Relaxed point defects in Hf3Lu4O12 (P-1)

Each is one defect in a periodic cell, named by the atoms that it adds and removes. Nearby atoms may have rearranged, and its site needn't be the most stable one. Unless it was free, the lattice is the bulk crystal's, which may come from another functional.

O in place of one Hf atom (Hf11Lu16O49, charge +1, atomic moments summing to 2.6 μB), loosely relaxed in r2SCAN:
76
Lattice="-7.2556 -1.2633 6.0562 -7.2407 6.3341 -0.0021 -3.1937 -3.9072 -12.0841" pbc="T T T"
Hf -5.8 -1.941 -11.446
O -6.577 -2.469 -9.576
O -9.763 2.305 -9.482
O -12.108 1.342 -8.658
O -8.107 -0.266 -8.586
Lu -11.897 -0.836 -8.251
Lu -5.783 -0.838 -8.298
O -4.01 -2.111 -7.979
O -10.024 -2.007 -7.927
Lu -9.676 -4.046 -7.249
O -8.414 2.02 -7.161
Lu -10.664 2.27 -7.23
O -7.424 -4.142 -7.123
Hf -8.83 -0.709 -6.661
O -13.011 -1.477 -6.496
O -10.667 0.141 -6.526
O -6.73 -1.294 -6.413
O -11.258 -4.106 -5.577
O -8.887 -2.491 -5.607
O -9.852 3.531 -5.606
O -12.294 2.217 -5.54
Hf -6.815 -3.146 -5.42
Hf -7.89 2.914 -5.394
O -14.469 0.152 -4.962
O -8.246 0.443 -4.989
Lu -12.22 0.096 -4.849
Lu -6.05 0.117 -4.698
O -11.888 -1.957 -4.141
O -5.658 -1.924 -4.114
Lu -9.962 -3.085 -3.783
Lu -11.016 3.22 -3.85
O -14.748 2.563 -3.549
O -10.829 1.032 -3.419
O -4.566 1.06 -3.382
O -8.561 2.632 -3.45
Hf -15.079 0.544 -3.04
Hf -8.894 0.524 -2.97
Hf -2.667 0.634 -2.891
O -8.966 -1.476 -2.748
O -6.905 0.16 -2.598
O -2.912 -1.411 -2.543
O -13.125 0.066 -2.521
Lu -7.714 4.318 -2.25
Lu -6.793 -2.065 -2.202
O -12.047 3.119 -1.866
O -5.842 3.132 -1.922
Lu -11.7 1.135 -1.212
Lu -5.528 1.093 -1.181
O -9.463 1.026 -1.074
O -3.239 0.89 -1.033
Hf -10.884 4.408 -0.625
O -5.471 -1.036 -0.49
O -8.801 3.8 -0.456
O -6.434 5.328 -0.54
O -14.82 3.473 -0.28
O -11.385 -1.055 -0.227
O -10.129 -1.593 -0.084
O -4.714 2.586 0.405
O -13.202 0.893 0.492
O -7.105 0.992 0.508
O -10.923 2.653 0.455
Hf -8.861 2.028 0.601
O -9.427 -0.979 0.951
O -10.274 5.411 1.077
Lu -6.981 -1.118 1.182
Lu -8.006 5.286 1.194
O -13.881 3.13 1.81
O -7.661 3.223 1.86
Lu -11.996 1.963 2.195
Lu -5.8 1.993 2.2
O -9.587 1.361 2.48
O -5.582 -0.206 2.59
Hf -10.866 5.688 3.03
O -7.947 -1.086 3.312
O -11.152 3.652 3.529
Hf -11.902 3.102 5.412

O in place of one Hf atom (Hf11Lu16O49, charge -1, atomic moments summing to 0.9 μB), loosely relaxed in r2SCAN:
76
Lattice="-7.2556 -1.2633 6.0562 -7.2407 6.3341 -0.0021 -3.1937 -3.9072 -12.0841" pbc="T T T"
Hf -5.801 -1.934 -11.44
O -6.593 -2.482 -9.586
O -9.733 2.253 -9.507
Hf -7.807 1.781 -9.067
O -12.109 1.324 -8.67
O -8.133 -0.271 -8.572
Lu -5.682 -0.911 -8.284
Lu -11.892 -0.829 -8.254
O -4.003 -2.137 -8.055
O -10.046 -2.033 -7.929
Lu -9.679 -4.062 -7.248
O -8.376 2.105 -7.165
Lu -10.655 2.355 -7.237
O -7.419 -4.153 -7.123
Hf -8.843 -0.734 -6.654
O -13.018 -1.474 -6.514
O -10.668 0.15 -6.54
O -6.743 -1.312 -6.429
O -11.274 -4.133 -5.575
O -8.902 -2.528 -5.625
O -9.852 3.544 -5.554
O -12.305 2.227 -5.54
Hf -7.857 3.139 -5.452
Hf -6.827 -3.141 -5.408
O -14.451 0.152 -4.957
O -8.261 0.381 -5.009
Lu -12.213 0.104 -4.853
Lu -6.075 0.141 -4.719
O -11.896 -1.943 -4.195
O -5.664 -1.908 -4.128
Lu -11.032 3.234 -3.845
Lu -9.997 -3.104 -3.741
O -14.745 2.55 -3.551
O -8.508 2.645 -3.463
O -10.833 1.058 -3.428
O -4.575 1.066 -3.385
Hf -8.885 0.559 -3.015
Hf -2.666 0.637 -2.901
O -8.975 -1.429 -2.847
O -6.905 0.18 -2.592
O -2.925 -1.409 -2.526
O -13.099 0.031 -2.515
Lu -6.857 -2.058 -2.201
Lu -7.696 4.302 -2.237
O -5.82 3.119 -1.861
O -12.056 3.107 -1.845
Lu -11.695 1.112 -1.207
Lu -5.517 1.082 -1.175
O -9.46 1.023 -1.085
O -3.234 0.927 -1.045
Hf -10.887 4.374 -0.625
O -5.431 -1.024 -0.485
O -6.426 5.324 -0.521
O -7.638 -2.741 -0.359
O -8.802 3.774 -0.437
O -11.414 -1.061 -0.21
O -10.155 -1.627 -0.051
O -4.703 2.587 0.436
O -13.21 0.933 0.495
O -7.097 0.975 0.509
O -10.917 2.627 0.474
Hf -8.858 1.997 0.603
O -9.449 -0.964 0.972
Lu -6.993 -1.196 1.134
O -10.277 5.4 1.072
Lu -8.005 5.267 1.209
O -13.846 3.159 1.929
O -7.652 3.202 1.857
Lu -12.036 1.979 2.213
Lu -5.799 1.965 2.21
O -9.568 1.358 2.493
O -5.582 -0.228 2.595
Hf -10.863 5.689 3.027
O -7.957 -1.09 3.334
O -11.152 3.651 3.539
Hf -11.89 3.096 5.427

O in place of one Hf atom (Hf11Lu16O49, charge -3, atomic moments summing to 0.9 μB), loosely relaxed in r2SCAN:
76
Lattice="-7.2556 -1.2633 6.0562 -7.2407 6.3341 -0.0021 -3.1937 -3.9072 -12.0841" pbc="T T T"
Hf -5.783 -1.924 -11.483
O -6.585 -2.493 -9.625
O -9.74 2.186 -9.509
Hf -7.807 1.785 -9.073
O -12.126 1.323 -8.672
O -8.123 -0.268 -8.567
Lu -5.677 -0.918 -8.307
Lu -11.886 -0.81 -8.24
O -4.034 -2.205 -8.093
O -10.041 -2.047 -7.923
Lu -9.698 -4.088 -7.227
O -8.319 2.156 -7.187
Lu -10.621 2.337 -7.227
O -7.441 -4.176 -7.133
Hf -8.827 -0.784 -6.65
O -4.491 0.158 -6.588
O -12.989 -1.409 -6.482
O -6.773 -1.418 -6.48
O -10.629 0.153 -6.529
O -3.664 -0.529 -5.724
O -8.926 -2.562 -5.611
O -12.316 2.221 -5.56
O -11.265 -4.165 -5.528
O -9.823 3.414 -5.535
Hf -6.86 -3.195 -5.405
Hf -7.834 3.185 -5.441
O -14.431 0.242 -4.98
O -8.214 0.331 -5.039
Lu -12.194 0.111 -4.837
Lu -6.011 0.125 -4.788
O -11.866 -1.94 -4.199
O -5.736 -1.941 -4.137
Lu -11.067 3.276 -3.882
Lu -9.997 -3.136 -3.723
O -10.8 1.094 -3.463
O -14.798 2.553 -3.527
O -8.394 2.612 -3.452
O -4.559 1.066 -3.427
Hf -8.847 0.573 -3.033
O -8.977 -1.429 -2.871
O -2.935 -1.408 -2.563
O -13.088 0.044 -2.588
O -6.878 0.172 -2.593
Lu -6.873 -2.037 -2.189
Lu -7.672 4.267 -2.192
O -12.064 3.09 -1.862
O -5.772 3.126 -1.848
Lu -11.673 1.097 -1.235
Lu -5.427 1.071 -1.216
O -9.46 1.042 -1.147
O -3.168 1.013 -1.095
Hf -10.849 4.307 -0.648
O -5.387 -1.035 -0.51
O -6.41 5.299 -0.458
O -8.804 3.718 -0.433
O -7.651 -2.688 -0.343
O -6.94 1.074 0.44
O -13.211 0.969 0.508
O -10.903 2.548 0.452
O -4.649 2.641 0.456
Hf -8.868 1.742 0.691
Lu -7.008 -1.136 1.125
O -10.298 5.353 1.064
O -9.048 -0.355 1.164
Lu -8.036 5.194 1.198
O -7.686 3.132 1.875
O -13.844 3.208 1.946
Lu -12.027 1.993 2.219
Lu -5.787 1.979 2.189
O -5.603 -0.191 2.605
O -9.699 1.517 2.675
Hf -9.841 -0.603 3.004
Hf -3.636 -0.636 3.011
O -7.944 -1.146 3.508
O -11.198 3.704 3.547
Hf -11.866 3.127 5.431

O in place of one Hf atom (Hf11Lu16O49, charge -5, atomic moments summing to 0.9 μB), loosely relaxed in r2SCAN:
76
Lattice="-7.2556 -1.2633 6.0562 -7.2407 6.3341 -0.0021 -3.1937 -3.9072 -12.0841" pbc="T T T"
Hf -5.782 -2.021 -11.484
O -6.5 -2.56 -9.652
O -9.898 2.389 -9.411
O -12.159 1.282 -8.627
O -8.042 -0.578 -8.482
Lu -11.948 -0.865 -8.26
Lu -5.791 -0.865 -8.282
O -10.181 -2.099 -8.014
O -3.881 -2.014 -7.881
Lu -9.655 -4.052 -7.278
O -7.419 -3.955 -7.31
Lu -10.622 2.239 -7.336
Hf -8.861 -0.723 -6.67
O -13.061 -1.572 -6.559
O -10.762 0.05 -6.586
O -8.592 1.57 -6.646
O -4.523 0.2 -6.477
O -6.737 -1.42 -6.367
O -9.008 -2.581 -5.758
O -11.254 -4.183 -5.656
Hf -7.712 3.218 -5.711
O -9.781 3.799 -5.727
O -12.168 2.259 -5.59
Hf -6.809 -3.26 -5.446
O -14.328 0.579 -5.423
O -6.019 2.109 -5.282
O -8.304 -0.076 -4.784
Lu -12.293 0.083 -4.841
Lu -6.06 -0.007 -4.739
O -11.905 -2.026 -4.246
O -5.456 -1.979 -4.124
Lu -10.847 3.175 -3.927
Lu -9.93 -3.123 -3.837
O -7.705 -3.303 -3.696
O -10.787 1.043 -3.536
O -8.536 2.579 -3.534
O -4.581 0.975 -3.336
Hf -8.901 0.567 -2.971
Hf -2.615 0.596 -3.021
O -12.996 -0.091 -2.765
O -2.758 -1.429 -2.572
O -9.458 -1.378 -2.501
O -6.953 0.021 -2.511
Lu -7.692 4.275 -2.309
Lu -6.546 -2.318 -2.192
O -11.734 3.119 -1.919
O -5.86 3.063 -1.911
O -13.95 1.999 -1.352
Lu -12.011 1.017 -1.268
Lu -5.516 1.02 -1.207
O -3.261 0.807 -1.05
O -9.574 0.919 -1.025
Hf -9.99 -1.961 -0.651
Hf -10.772 4.407 -0.654
O -7.907 -2.35 -0.462
O -5.373 -1.099 -0.455
O -8.763 3.654 -0.516
O -6.442 5.283 -0.544
O -7.119 1.003 0.448
O -4.719 2.604 0.451
O -10.942 2.715 0.54
Hf -8.938 1.947 0.589
O -10.127 5.396 1.046
O -9.383 -0.961 1.111
Lu -7.088 -1.106 1.158
Lu -7.883 5.28 1.256
O -13.895 3.187 1.793
O -7.693 3.188 1.845
Lu -12.049 1.917 2.229
Lu -5.813 2.001 2.231
O -5.571 -0.199 2.488
O -9.659 1.391 2.514
Hf -10.87 5.686 2.961
O -7.894 -1.089 3.381
O -11.231 3.67 3.54
Hf -11.866 3.119 5.453

Lu in place of one O atom (Hf12Lu17O47, charge +1, atomic moments summing to 1.6 μB), loosely relaxed in r2SCAN:
76
Lattice="-7.2556 -1.2633 6.0562 -7.2407 6.3341 -0.0021 -3.1937 -3.9072 -12.0841" pbc="T T T"
Hf -5.808 -1.929 -11.436
O -6.54 -2.492 -9.552
O -9.803 2.302 -9.471
Hf -7.877 1.797 -9.117
Hf -14.062 1.799 -9.038
O -8.109 -0.262 -8.582
O -12.12 1.316 -8.65
Lu -11.897 -0.869 -8.26
Lu -5.705 -0.831 -8.253
O -10.026 -2.035 -7.908
O -3.84 -2.013 -7.91
Lu -10.68 2.239 -7.26
Lu -9.656 -4.067 -7.208
O -7.424 -4.157 -7.11
O -8.382 2.042 -7.146
Hf -8.844 -0.745 -6.676
O -10.675 0.136 -6.559
O -13.009 -1.458 -6.488
O -6.78 -1.36 -6.442
O -8.899 -2.507 -5.582
O -12.274 2.243 -5.572
O -9.832 3.621 -5.642
O -11.257 -4.114 -5.537
Hf -6.838 -3.183 -5.405
Hf -7.798 3.039 -5.425
O -14.485 0.243 -5
O -8.312 0.33 -4.967
Lu -12.239 0.09 -4.896
Lu -6.129 0.063 -4.742
O -11.878 -1.941 -4.154
O -5.686 -1.938 -4.142
Lu -11.016 3.301 -3.901
Lu -10.016 -3.12 -3.845
O -10.815 1.093 -3.499
O -14.788 2.572 -3.52
O -8.509 2.611 -3.486
O -4.546 1.076 -3.385
Hf -8.881 0.601 -2.981
Hf -2.544 0.524 -2.856
O -13.174 0.048 -2.698
O -6.924 0.145 -2.588
O -9.081 -1.497 -2.525
O -2.874 -1.471 -2.484
Lu -6.729 -2.047 -2.195
Lu -7.7 4.301 -2.206
O -12.065 3.2 -1.912
O -5.857 3.11 -1.835
Lu -11.854 1.173 -1.551
Lu -5.468 1.064 -1.184
O -9.458 1.024 -1.064
O -3.218 0.885 -0.999
Hf -9.783 -2.225 -0.702
Hf -10.884 4.346 -0.577
O -5.456 -1.056 -0.469
O -6.429 5.312 -0.47
O -7.718 -2.788 -0.437
O -8.797 3.835 -0.413
O -13.162 0.909 0.494
O -7.03 1.005 0.5
O -10.923 2.561 0.452
O -4.68 2.591 0.451
Hf -8.707 2.091 0.61
Lu -10.753 0.125 0.695
O -10.299 5.361 1.109
O -9.223 -1.294 1.164
Lu -6.992 -1.156 1.21
Lu -8.033 5.286 1.212
O -13.911 3.14 1.888
O -7.581 3.254 1.9
Lu -5.754 1.971 2.234
Lu -12.092 2.099 2.297
O -9.504 1.307 2.428
O -5.579 -0.212 2.617
O -7.867 -1.12 3.492
O -11.164 3.65 3.567
Hf -11.906 3.097 5.457

Lu in place of one O atom (Hf12Lu17O47, charge +3), loosely relaxed in r2SCAN:
76
Lattice="-7.2556 -1.2633 6.0562 -7.2407 6.3341 -0.0021 -3.1937 -3.9072 -12.0841" pbc="T T T"
Hf -5.796 -1.912 -11.434
O -6.543 -2.487 -9.561
O -9.802 2.314 -9.467
Hf -7.883 1.8 -9.117
Hf -6.811 -4.522 -9.039
O -12.111 1.323 -8.657
O -8.103 -0.263 -8.574
Lu -5.734 -0.847 -8.273
Lu -11.889 -0.85 -8.244
O -10.03 -2.041 -7.916
O -3.839 -2.001 -7.89
Lu -10.686 2.232 -7.262
Lu -9.641 -4.069 -7.216
O -7.412 -4.153 -7.118
O -8.365 2.049 -7.128
Hf -8.86 -0.776 -6.68
O -10.676 0.134 -6.567
O -13.005 -1.453 -6.488
O -6.777 -1.35 -6.431
O -11.26 -4.113 -5.555
O -8.892 -2.538 -5.592
O -12.254 2.244 -5.557
O -9.825 3.639 -5.644
Hf -6.832 -3.199 -5.403
Hf -7.802 3.057 -5.43
O -14.478 0.269 -5
Lu -12.231 0.09 -4.891
O -8.358 0.259 -4.924
Lu -6.203 0.041 -4.739
O -11.878 -1.943 -4.148
O -5.67 -1.926 -4.141
Lu -10.015 -3.113 -3.852
Lu -11.019 3.296 -3.897
O -4.478 1.04 -3.469
O -10.816 1.103 -3.455
O -14.774 2.576 -3.506
O -8.485 2.591 -3.494
Hf -8.882 0.591 -2.966
Hf -2.522 0.498 -2.793
O -13.171 0.042 -2.7
O -6.916 0.16 -2.594
O -9.085 -1.502 -2.502
O -2.87 -1.472 -2.475
Lu -6.73 -2.05 -2.197
Lu -7.682 4.29 -2.213
O -5.836 3.102 -1.863
O -12.076 3.165 -1.911
Lu -11.877 1.161 -1.55
Lu -5.468 1.069 -1.173
O -9.525 0.894 -0.977
O -3.229 0.875 -0.995
Hf -9.794 -2.243 -0.703
Hf -10.889 4.351 -0.569
O -5.46 -1.063 -0.473
O -6.433 5.301 -0.488
O -7.752 -2.745 -0.417
O -8.788 3.816 -0.435
O -4.68 2.596 0.447
O -13.128 0.873 0.466
O -7.025 1.02 0.468
O -10.9 2.554 0.469
Hf -8.655 2.14 0.627
Lu -10.833 0.22 0.707
O -9.349 -1.218 1.136
O -10.29 5.339 1.103
Lu -7.014 -1.126 1.205
Lu -8.023 5.304 1.209
O -13.903 3.153 1.86
O -7.576 3.257 1.898
Lu -5.727 1.974 2.244
Lu -12.094 2.198 2.329
O -9.482 1.265 2.352
O -5.573 -0.217 2.595
O -7.859 -1.132 3.451
O -11.143 3.659 3.579
Hf -11.895 3.106 5.477

Lu in place of one O atom (Hf12Lu17O47, charge +5), loosely relaxed in r2SCAN:
76
Lattice="-7.2556 -1.2633 6.0562 -7.2407 6.3341 -0.0021 -3.1937 -3.9072 -12.0841" pbc="T T T"
Hf -5.833 -2.003 -11.41
O -6.641 -2.472 -9.492
O -9.629 2.253 -9.364
Hf -6.821 -4.536 -9.05
O -12.063 1.2 -8.689
Lu -10.003 0.324 -8.648
Lu -5.674 -0.735 -8.201
O -7.968 0.225 -8.154
O -9.805 -1.845 -7.957
O -3.88 -2.008 -7.892
Lu -9.644 -4.013 -7.225
O -7.318 -4.097 -7.117
Lu -11.163 2.429 -7.024
O -4.366 0.169 -6.533
O -10.499 0.325 -6.548
O -13.003 -1.452 -6.389
O -6.743 -1.394 -6.401
Hf -8.686 -0.78 -6.372
O -9.818 3.521 -5.72
O -11.207 -4.089 -5.512
O -8.886 -2.537 -5.48
Hf -6.82 -3.14 -5.335
O -12.338 2.159 -5.342
Hf -7.776 3.125 -5.217
O -14.427 0.287 -4.985
O -8.146 0.582 -5.008
Lu -12.093 0.016 -4.805
Lu -5.875 0.126 -4.802
O -11.901 -2.006 -4.1
O -5.576 -1.931 -4.147
Lu -10.034 -3.134 -3.743
Lu -10.927 3.204 -3.749
O -14.786 2.705 -3.453
O -10.698 1.006 -3.446
O -4.542 1.095 -3.417
O -8.567 2.69 -3.373
Hf -14.787 0.75 -3.178
Hf -2.605 0.534 -3.021
Hf -8.794 0.607 -2.941
O -12.984 0.181 -2.655
O -6.855 0.109 -2.629
O -9.134 -1.464 -2.458
O -2.889 -1.437 -2.462
Lu -6.629 -2.035 -2.153
Lu -7.684 4.365 -2.171
O -12.012 3.08 -1.848
O -5.824 3.132 -1.843
Lu -11.619 1.053 -1.156
Lu -5.448 1.069 -1.242
O -3.184 1.04 -1.103
O -9.391 0.937 -1.041
Hf -9.833 -2.111 -0.611
Hf -10.892 4.358 -0.598
O -5.441 -1.055 -0.466
O -7.77 -2.83 -0.446
O -8.79 3.782 -0.401
O -13.277 0.991 0.44
O -7.044 0.941 0.52
O -10.887 2.615 0.487
O -4.696 2.603 0.498
Hf -8.818 1.967 0.57
O -3.021 -0.777 1.042
Lu -8.093 5.322 1.009
O -9.276 -1.213 1.111
Lu -7.041 -1.203 1.167
O -7.596 3.198 1.84
O -13.919 3.12 1.926
Lu -5.747 1.693 2.106
Lu -12.038 1.959 2.2
O -9.574 1.315 2.4
O -5.564 -0.374 2.621
O -7.906 -1.035 3.487
O -11.141 3.599 3.565
Lu -9.127 2.815 3.784
Hf -11.94 3.058 5.457
O -13.657 4.108 5.576

Lu in place of one O atom (Hf12Lu17O47, charge -1, atomic moments summing to 1.8 μB), loosely relaxed in r2SCAN:
76
Lattice="-7.2556 -1.2633 6.0562 -7.2407 6.3341 -0.0021 -3.1937 -3.9072 -12.0841" pbc="T T T"
Hf -5.804 -1.937 -11.462
O -6.512 -2.493 -9.562
O -9.819 2.278 -9.451
Hf -7.886 1.78 -9.107
Hf -6.808 -4.507 -9.03
O -8.098 -0.269 -8.6
O -12.125 1.307 -8.638
Lu -11.909 -0.885 -8.27
Lu -5.639 -0.775 -8.223
O -3.859 -2.051 -7.902
O -10.027 -2.028 -7.913
Lu -9.705 -4.073 -7.231
Lu -10.675 2.231 -7.244
O -7.47 -4.185 -7.111
O -8.39 1.939 -7.125
Hf -8.83 -0.722 -6.677
O -10.683 0.127 -6.55
O -13.008 -1.445 -6.486
O -6.788 -1.386 -6.468
O -8.933 -2.499 -5.585
O -12.319 2.264 -5.597
O -9.801 3.548 -5.625
O -11.252 -4.124 -5.523
Hf -6.904 -3.197 -5.408
Hf -7.775 2.99 -5.405
O -14.492 0.247 -4.995
Lu -12.237 0.115 -4.885
O -8.303 0.283 -4.949
Lu -6.089 0.041 -4.7
O -11.87 -1.929 -4.163
O -5.842 -1.982 -4.11
Lu -11.104 3.446 -3.947
Lu -10.005 -3.126 -3.803
O -10.808 1.158 -3.534
O -14.866 2.551 -3.518
O -8.407 2.562 -3.47
O -4.63 1.163 -3.341
Hf -2.594 0.456 -3
Hf -8.909 0.565 -2.969
O -13.173 0.108 -2.725
O -9.056 -1.514 -2.507
O -2.811 -1.533 -2.467
O -6.94 0.131 -2.545
Lu -6.789 -2.055 -2.153
Lu -7.708 4.281 -2.202
O -12.078 3.225 -1.926
O -5.843 3.14 -1.808
Lu -11.811 1.181 -1.555
Lu -5.448 1.079 -1.2
O -3.194 0.897 -1.054
O -9.462 1.109 -1.088
Hf -9.828 -2.235 -0.614
Hf -10.866 4.334 -0.585
O -5.429 -1.044 -0.483
O -6.431 5.323 -0.451
O -7.704 -2.867 -0.416
O -8.778 3.813 -0.376
O -13.153 0.897 0.466
O -6.972 1.04 0.506
O -10.944 2.595 0.458
O -4.659 2.608 0.457
Hf -8.717 2.02 0.617
Lu -10.822 0.052 0.67
O -8.977 -1.017 0.997
O -10.302 5.372 1.111
Lu -6.897 -1.172 1.204
Lu -8.038 5.268 1.215
O -13.891 3.125 1.903
O -7.584 3.247 1.917
Lu -5.749 1.985 2.226
Lu -12.062 2.091 2.297
O -9.564 1.335 2.434
O -5.566 -0.182 2.637
O -7.882 -1.149 3.467
O -11.161 3.667 3.567
Hf -11.903 3.114 5.45

Lu in place of one O atom (Hf12Lu17O47, charge -3), loosely relaxed in r2SCAN:
76
Lattice="-7.2556 -1.2633 6.0562 -7.2407 6.3341 -0.0021 -3.1937 -3.9072 -12.0841" pbc="T T T"
Hf -5.801 -1.935 -11.469
O -6.525 -2.493 -9.579
O -9.82 2.245 -9.459
Hf -7.883 1.799 -9.089
Hf -6.804 -4.498 -9.032
O -8.109 -0.261 -8.623
O -12.126 1.318 -8.643
Lu -11.918 -0.878 -8.285
Lu -5.666 -0.739 -8.228
O -4.006 -2.066 -7.907
O -10.036 -2.02 -7.912
Lu -10.648 2.276 -7.258
Lu -9.722 -4.062 -7.218
O -7.484 -4.187 -7.112
O -8.368 1.854 -7.09
Hf -8.838 -0.682 -6.675
O -10.701 0.146 -6.561
O -13.009 -1.439 -6.492
O -6.814 -1.37 -6.479
O -8.955 -2.483 -5.572
O -12.338 2.285 -5.606
O -9.782 3.534 -5.605
O -11.247 -4.128 -5.504
Hf -6.93 -3.176 -5.421
Hf -7.751 2.983 -5.393
O -14.499 0.24 -4.988
Lu -12.235 0.136 -4.881
O -8.313 0.262 -4.931
Lu -6.08 0.056 -4.689
O -11.872 -1.911 -4.169
O -5.885 -1.978 -4.112
Lu -11.141 3.495 -3.967
Lu -9.995 -3.135 -3.738
O -10.796 1.181 -3.555
O -14.87 2.553 -3.539
O -8.349 2.547 -3.449
O -4.651 1.151 -3.325
Hf -2.599 0.43 -3.053
Hf -8.912 0.578 -2.964
O -13.173 0.155 -2.736
O -2.782 -1.564 -2.47
O -9.061 -1.485 -2.507
O -6.943 0.128 -2.517
Lu -7.697 4.286 -2.197
Lu -6.811 -2.054 -2.142
O -12.087 3.254 -1.946
O -5.824 3.144 -1.798
Lu -11.786 1.202 -1.54
Lu -5.427 1.076 -1.204
O -9.479 1.101 -1.096
O -3.183 0.895 -1.039
Hf -9.847 -2.265 -0.659
Hf -10.856 4.324 -0.595
O -5.413 -1.043 -0.474
O -14.883 3.433 -0.397
O -8.765 3.795 -0.372
O -6.427 5.328 -0.445
O -10.956 2.587 0.43
O -13.139 0.892 0.467
O -6.952 1.039 0.512
O -4.657 2.623 0.46
Hf -8.728 1.976 0.611
Lu -10.823 -0.011 0.656
O -8.921 -1.03 0.976
O -10.3 5.359 1.116
Lu -6.881 -1.191 1.214
Lu -8.043 5.257 1.214
O -13.857 3.118 1.928
O -7.586 3.241 1.92
Lu -5.753 1.988 2.222
Lu -12.033 2.054 2.287
O -9.598 1.328 2.438
O -5.557 -0.167 2.642
O -7.85 -1.155 3.469
O -11.154 3.673 3.562
Hf -11.898 3.119 5.445

Lu in place of one O atom (Hf12Lu17O47, charge +2, atomic moments summing to 0.8 μB), loosely relaxed in r2SCAN:
76
Lattice="-7.2556 -1.2633 6.0562 -7.2407 6.3341 -0.0021 -3.1937 -3.9072 -12.0841" pbc="T T T"
Hf -5.802 -1.922 -11.426
O -6.542 -2.489 -9.55
O -9.806 2.309 -9.475
Hf -7.883 1.798 -9.124
Hf -6.82 -4.532 -9.035
O -12.124 1.307 -8.652
O -8.097 -0.265 -8.579
Lu -11.885 -0.877 -8.256
Lu -5.725 -0.838 -8.269
O -10.017 -2.036 -7.906
O -3.84 -2.009 -7.903
Lu -10.694 2.225 -7.268
Lu -9.645 -4.066 -7.212
O -8.385 2.045 -7.15
O -7.418 -4.148 -7.111
Hf -8.837 -0.746 -6.675
O -10.67 0.131 -6.56
O -13.01 -1.463 -6.491
O -6.76 -1.347 -6.432
O -9.837 3.625 -5.652
O -8.888 -2.506 -5.582
O -12.266 2.24 -5.567
O -11.258 -4.115 -5.549
Hf -6.828 -3.181 -5.404
Hf -7.807 3.028 -5.436
O -14.485 0.249 -5.004
O -8.296 0.34 -4.967
Lu -12.236 0.086 -4.902
Lu -6.114 0.058 -4.737
O -11.879 -1.944 -4.151
O -5.666 -1.936 -4.135
Lu -10.015 -3.115 -3.855
Lu -11.011 3.294 -3.895
O -10.813 1.085 -3.496
O -14.781 2.571 -3.518
O -8.507 2.608 -3.496
O -4.495 1.077 -3.425
Hf -8.874 0.597 -2.987
Hf -2.535 0.526 -2.782
O -13.173 0.045 -2.706
O -6.91 0.149 -2.599
O -9.077 -1.502 -2.512
O -2.877 -1.467 -2.478
Lu -6.724 -2.057 -2.195
Lu -7.709 4.292 -2.205
O -12.061 3.16 -1.904
O -5.864 3.098 -1.844
Lu -11.843 1.136 -1.558
Lu -5.478 1.061 -1.168
O -9.484 1.021 -1.069
O -3.235 0.86 -0.973
Hf -9.806 -2.241 -0.708
Hf -10.89 4.342 -0.562
O -5.469 -1.07 -0.471
O -6.435 5.306 -0.482
O -7.755 -2.77 -0.431
O -8.804 3.832 -0.416
O -13.135 0.9 0.459
O -7.023 1.004 0.486
O -10.918 2.572 0.498
O -4.681 2.588 0.451
Hf -8.692 2.094 0.613
Lu -10.754 0.21 0.702
O -9.296 -1.222 1.128
O -10.302 5.357 1.111
Lu -7.011 -1.14 1.208
Lu -8.034 5.285 1.213
O -13.929 3.143 1.873
O -7.573 3.254 1.901
Lu -5.747 1.97 2.241
Lu -12.12 2.168 2.324
O -9.479 1.262 2.428
O -5.582 -0.221 2.612
O -7.87 -1.128 3.472
O -11.17 3.656 3.577
Hf -11.907 3.094 5.469

Lu in place of one O atom (Hf12Lu17O47, charge +4, atomic moments summing to 0.5 μB), loosely relaxed in r2SCAN:
76
Lattice="-7.2556 -1.2633 6.0562 -7.2407 6.3341 -0.0021 -3.1937 -3.9072 -12.0841" pbc="T T T"
Hf -5.793 -1.918 -11.45
O -6.553 -2.493 -9.581
O -9.795 2.339 -9.453
Hf -7.871 1.805 -9.114
Hf -6.807 -4.525 -9.036
O -12.106 1.33 -8.66
O -8.102 -0.274 -8.594
Lu -5.788 -0.879 -8.319
Lu -11.88 -0.84 -8.236
O -10.025 -2.031 -7.914
O -3.846 -1.932 -7.839
Lu -10.698 2.249 -7.27
Lu -9.636 -4.059 -7.211
O -7.401 -4.117 -7.122
O -8.372 2.008 -7.122
Hf -8.857 -0.749 -6.688
O -10.68 0.147 -6.572
O -13.007 -1.463 -6.5
O -6.751 -1.291 -6.414
O -11.253 -4.11 -5.558
O -8.878 -2.508 -5.584
O -12.249 2.256 -5.557
O -9.798 3.625 -5.647
Hf -6.817 -3.17 -5.407
Hf -7.809 2.998 -5.421
O -14.471 0.25 -4.989
Lu -12.231 0.092 -4.893
O -8.37 0.296 -4.916
Lu -6.238 0.059 -4.678
O -11.884 -1.945 -4.152
O -5.638 -1.899 -4.148
Lu -10.02 -3.097 -3.855
Lu -11.006 3.294 -3.905
O -10.828 1.107 -3.451
O -14.732 2.572 -3.511
O -8.489 2.581 -3.477
O -4.495 1.026 -3.443
Hf -8.906 0.586 -2.961
Hf -2.529 0.484 -2.777
O -13.161 0.023 -2.659
O -6.938 0.163 -2.576
O -9.064 -1.508 -2.504
O -2.856 -1.476 -2.481
Lu -6.714 -2.046 -2.209
Lu -7.68 4.297 -2.217
O -5.839 3.104 -1.868
O -12.062 3.199 -1.925
Lu -11.887 1.225 -1.555
Lu -5.472 1.07 -1.171
O -9.597 0.813 -0.971
O -3.234 0.837 -0.984
Hf -9.693 -2.258 -0.685
Hf -10.879 4.376 -0.567
O -7.739 -2.803 -0.456
O -5.467 -1.069 -0.466
O -6.432 5.305 -0.491
O -8.788 3.808 -0.45
O -13.098 0.816 0.446
O -4.685 2.583 0.437
O -7.046 1.006 0.455
O -10.91 2.549 0.451
Hf -8.653 2.145 0.615
Lu -10.845 0.246 0.753
O -9.393 -1.254 1.117
O -10.275 5.33 1.11
Lu -6.996 -1.126 1.214
Lu -8.008 5.308 1.213
O -13.921 3.13 1.832
O -7.594 3.243 1.894
Lu -5.736 1.967 2.237
O -9.521 1.24 2.31
Lu -12.098 2.234 2.343
O -5.571 -0.225 2.59
O -7.86 -1.122 3.433
O -11.144 3.671 3.59
Hf -11.898 3.099 5.488
